Relaxed point defects in GaZn2SbN4 (Pna21)

Each is one defect in a periodic cell, named by the atoms that it adds and removes. Nearby atoms may have rearranged, and its site needn't be the most stable one. Unless it was free, the lattice is the bulk crystal's, which may come from another functional.

One N vacancy (Ga16N63Sb16Zn32, charge +1), loosely relaxed in r2SCAN+rVV10:
127
Lattice="0 -6.5623 -10.666 0 6.5623 -10.666 11.2748 -6.5623 0" pbc="T T T"
N 10.277 -4.879 -19.398
N 7.517 -3.189 -19.315
N 4.754 -1.645 -19.303
N 1.868 -0.069 -19.307
Zn 3.757 -3.285 -18.678
Ga 0.969 -1.666 -18.674
Zn 9.663 -6.541 -18.594
Zn 6.422 -4.638 -18.587
N 9.416 -3.31 -16.655
N 0.972 -1.679 -16.732
N 6.614 -1.602 -16.731
N 3.786 0.034 -16.661
N 9.399 -6.49 -16.64
N 6.522 -4.913 -16.635
N 3.767 -3.351 -16.642
N 0.88 1.638 -16.646
Zn 10.356 -8.187 -15.984
Sb 7.51 -6.532 -15.989
Ga 4.672 -4.937 -15.99
Ga 10.332 -4.888 -15.992
Sb 1.87 -3.304 -15.991
Zn 7.498 -3.241 -15.97
Zn 4.715 -1.666 -15.994
Zn 1.857 -0.015 -16.009
N 4.663 -4.959 -14.058
N 10.296 -4.883 -14.06
N 4.674 1.603 -14.055
N 10.39 -8.196 -13.966
N 7.49 -6.593 -14.005
N 1.853 -3.247 -13.996
N 7.504 -3.2 -13.952
N 4.762 -1.643 -13.96
N 10.385 -1.624 -13.957
N 1.871 -0.068 -13.978
N 7.488 -0.03 -14.005
N 1.854 3.317 -13.999
Sb 9.405 -9.822 -13.321
Ga 6.584 -8.191 -13.335
Sb 3.766 -6.585 -13.325
Zn 9.425 -6.543 -13.33
Zn 0.922 -4.95 -13.337
Zn 6.561 -4.881 -13.332
Zn 3.784 -3.293 -13.338
Sb 9.404 -3.253 -13.323
Ga 0.952 -1.651 -13.339
Ga 6.594 -1.598 -13.298
Sb 3.767 -0.022 -13.331
Zn 0.928 1.613 -13.343
N 6.615 -8.169 -11.395
N 0.974 -1.676 -11.396
N 6.623 -1.582 -11.367
N 0.978 4.882 -11.394
N 9.425 -9.873 -11.326
N 3.784 -6.533 -11.33
N 9.406 -6.491 -11.304
N 0.875 -4.931 -11.299
N 6.519 -4.922 -11.302
N 3.76 -3.357 -11.304
N 9.424 -3.317 -11.327
N 3.78 0.032 -11.331
N 9.362 0.063 -11.274
N 0.884 1.633 -11.308
N 6.541 1.604 -11.272
N 3.772 3.208 -11.304
Ga 10.307 -11.485 -10.691
Zn 7.489 -9.848 -10.699
Zn 4.713 -8.232 -10.677
Zn 10.35 -8.172 -10.678
Zn 1.855 -6.58 -10.68
Sb 7.511 -6.542 -10.67
Ga 4.685 -4.94 -10.676
Ga 10.329 -4.904 -10.676
Sb 1.863 -3.306 -10.673
Zn 7.487 -3.257 -10.703
Zn 4.719 -1.673 -10.707
Zn 10.343 -1.599 -10.698
Zn 1.858 -0.016 -10.684
Ga 4.706 1.618 -10.697
Sb 1.874 3.253 -10.675
Sb 7.497 -0.002 -10.441
N 7.505 -6.592 -8.672
N 4.66 -4.959 -8.729
N 10.302 -4.885 -8.729
N 1.843 -3.243 -8.672
N 7.523 -3.223 -8.651
N 4.669 1.593 -8.734
N 1.848 3.306 -8.674
N 10.392 -8.198 -8.64
N 4.742 -1.64 -8.65
N 10.387 -1.646 -8.643
N 1.874 -0.068 -8.643
Sb 9.406 -9.805 -7.983
Ga 6.585 -8.154 -8.005
Sb 3.764 -6.585 -7.992
Zn 9.426 -6.545 -7.999
Zn 0.939 -4.939 -8.015
Zn 6.557 -4.926 -8.007
Zn 3.751 -3.32 -8.01
Sb 9.417 -3.274 -7.981
Ga 6.487 -1.809 -7.953
Ga 0.947 -1.652 -8.003
Sb 3.754 -0.018 -7.984
Zn 0.925 1.61 -8.002
N 0.975 -1.677 -6.061
N 6.623 -1.597 -6.069
N 9.403 -6.492 -5.973
N 6.525 -4.913 -5.979
N 3.769 -3.352 -5.977
N 9.42 -3.315 -5.987
N 3.788 0.028 -5.992
N 0.882 1.637 -5.969
Zn 10.351 -8.162 -5.324
Sb 7.509 -6.539 -5.323
Ga 4.695 -4.938 -5.332
Ga 10.327 -4.916 -5.323
Sb 1.871 -3.303 -5.328
Zn 7.502 -3.282 -5.31
Zn 4.695 -1.674 -5.323
Zn 1.848 -0.016 -5.332
N 10.292 -4.893 -3.381
N 7.504 -3.218 -3.293
N 4.756 -1.644 -3.304
N 1.873 -0.067 -3.304
Zn 3.785 -3.303 -2.675
Ga 0.947 -1.652 -2.672
Zn 9.383 -6.544 -2.628
Zn 6.578 -4.919 -2.63
